Relaxed structures: Im-3m Cr(110) on Fd-3m C(110)

3 cells of Cr(110) on 4 of C(110), with [1-11] along [1-10]; the film is strained by −1.5% and −1.5% in the plane and +1.7% along its normal. The learned potential PET-MAD placed the film on the substrate, for up to three pairs of terminations. DFT then relaxed up to 6 Å on each side of the interface, with the rest of the substrate held and the rest of the film rigid, and the same atoms of each slab alone.

The interface (C88Cr36H8), relaxed in r2SCAN+rVV10:
132
Lattice="5.0329 0 0 0 7.1176 0 0 0 40.32" pbc="T T F"
H 2.515 1.197 7.256
H 5.032 1.197 7.256
H 1.258 3.25 7.256
H 3.774 3.25 7.256
H 2.515 4.755 7.256
H 5.032 4.755 7.256
H 1.258 6.809 7.256
H 3.774 6.809 7.256
C 0 1.797 8.167
C 2.516 1.797 8.167
C 1.258 2.65 8.167
C 3.775 2.65 8.167
C 0 5.356 8.167
C 2.516 5.356 8.167
C 1.258 6.209 8.167
C 3.775 6.209 8.167
C 1.258 0.003 9.395
C 3.774 0.003 9.395
C 0 0.886 9.396
C 2.516 0.886 9.396
C 1.258 3.561 9.395
C 3.774 3.561 9.395
C 0 4.444 9.396
C 2.516 4.444 9.396
C 0 1.778 10.652
C 2.517 1.778 10.652
C 1.258 2.669 10.651
C 3.774 2.669 10.651
C 0 5.337 10.652
C 2.517 5.337 10.652
C 1.258 6.228 10.651
C 3.774 6.228 10.651
C 1.258 0 11.906
C 3.775 0 11.906
C 0 0.89 11.906
C 2.517 0.89 11.906
C 1.258 3.559 11.906
C 3.775 3.559 11.906
C 0 4.449 11.906
C 2.517 4.449 11.906
C 0 1.779 13.164
C 2.517 1.779 13.164
C 1.258 2.669 13.164
C 3.775 2.669 13.164
C 0 5.338 13.164
C 2.517 5.338 13.164
C 1.258 6.228 13.164
C 3.775 6.228 13.164
C 1.258 0 14.422
C 3.775 0 14.422
C 0 0.89 14.422
C 2.517 0.89 14.422
C 1.258 3.559 14.422
C 3.775 3.559 14.422
C 0 4.449 14.422
C 2.517 4.449 14.422
C 0 1.779 15.681
C 2.517 1.779 15.681
C 1.258 2.669 15.681
C 3.775 2.669 15.681
C 0 5.338 15.681
C 2.517 5.338 15.681
C 1.258 6.228 15.681
C 3.775 6.228 15.681
C 1.258 0 16.939
C 3.775 0 16.939
C 0 0.89 16.939
C 2.517 0.89 16.939
C 1.258 3.559 16.939
C 3.775 3.559 16.939
C 0 4.449 16.939
C 2.517 4.449 16.939
C 2.514 1.775 18.2
C 5.03 1.775 18.2
C 1.256 2.661 18.193
C 3.773 2.662 18.193
C 2.513 5.345 18.193
C 5.03 5.345 18.193
C 1.256 6.229 18.198
C 3.772 6.229 18.198
C 1.259 3.572 19.438
C 3.777 3.573 19.438
C 2.514 4.434 19.439
C 5.032 4.436 19.439
C 1.256 0.009 19.472
C 3.773 0.009 19.472
C 2.514 0.885 19.477
C 5.032 0.886 19.478
C 0.011 1.83 20.675
C 2.528 1.828 20.675
C 1.261 2.693 20.684
C 3.777 2.693 20.684
C 2.514 5.323 20.679
C 5.03 5.324 20.68
C 1.246 6.186 20.672
C 3.762 6.187 20.672
Cr 0.631 3.987 22.391
Cr 3.148 3.987 22.39
Cr 1.447 1.614 22.455
Cr 3.964 1.614 22.455
Cr 2.339 6.355 22.458
Cr 4.855 6.355 22.458
Cr 0.635 0.428 24.5
Cr 3.151 0.428 24.5
Cr 2.296 2.791 24.482
Cr 4.812 2.791 24.482
Cr 1.487 5.18 24.483
Cr 4.003 5.18 24.483
Cr 1.469 1.615 26.578
Cr 3.985 1.615 26.578
Cr 0.633 3.986 26.576
Cr 3.149 3.986 26.576
Cr 2.314 6.356 26.578
Cr 4.831 6.356 26.578
Cr 0.633 0.427 28.671
Cr 3.149 0.427 28.671
Cr 2.311 2.799 28.671
Cr 4.827 2.799 28.671
Cr 1.472 5.172 28.671
Cr 3.988 5.172 28.671
Cr 1.472 1.613 30.793
Cr 3.988 1.613 30.793
Cr 0.633 3.986 30.793
Cr 3.149 3.986 30.793
Cr 2.311 6.358 30.793
Cr 4.827 6.358 30.793
Cr 0.633 0.427 32.914
Cr 3.149 0.427 32.914
Cr 2.311 2.799 32.914
Cr 4.827 2.799 32.914
Cr 1.472 5.172 32.914
Cr 3.988 5.172 32.914

The strained slab of Im-3m Cr(110) alone (Cr36), relaxed in r2SCAN+rVV10:
36
Lattice="5.0329 0 0 0 7.1176 0 0 0 24" pbc="T T F"
Cr 1.464 1.592 6.729
Cr 3.98 1.592 6.729
Cr 0.625 3.964 6.729
Cr 3.141 3.964 6.729
Cr 2.302 6.337 6.729
Cr 4.819 6.337 6.729
Cr 0.625 0.406 8.841
Cr 3.141 0.406 8.841
Cr 2.302 2.778 8.841
Cr 4.819 2.778 8.841
Cr 1.464 5.151 8.841
Cr 3.98 5.151 8.841
Cr 1.464 1.592 10.949
Cr 3.98 1.592 10.949
Cr 0.625 3.965 10.949
Cr 3.141 3.965 10.949
Cr 2.302 6.337 10.949
Cr 4.819 6.337 10.949
Cr 0.625 0.406 13.061
Cr 3.141 0.406 13.061
Cr 2.302 2.778 13.061
Cr 4.819 2.778 13.061
Cr 1.464 5.151 13.061
Cr 3.98 5.151 13.061
Cr 1.464 1.592 15.182
Cr 3.98 1.592 15.182
Cr 0.625 3.965 15.182
Cr 3.141 3.965 15.182
Cr 2.302 6.337 15.182
Cr 4.819 6.337 15.182
Cr 0.625 0.406 17.304
Cr 3.141 0.406 17.304
Cr 2.302 2.778 17.304
Cr 4.819 2.778 17.304
Cr 1.464 5.151 17.304
Cr 3.98 5.151 17.304
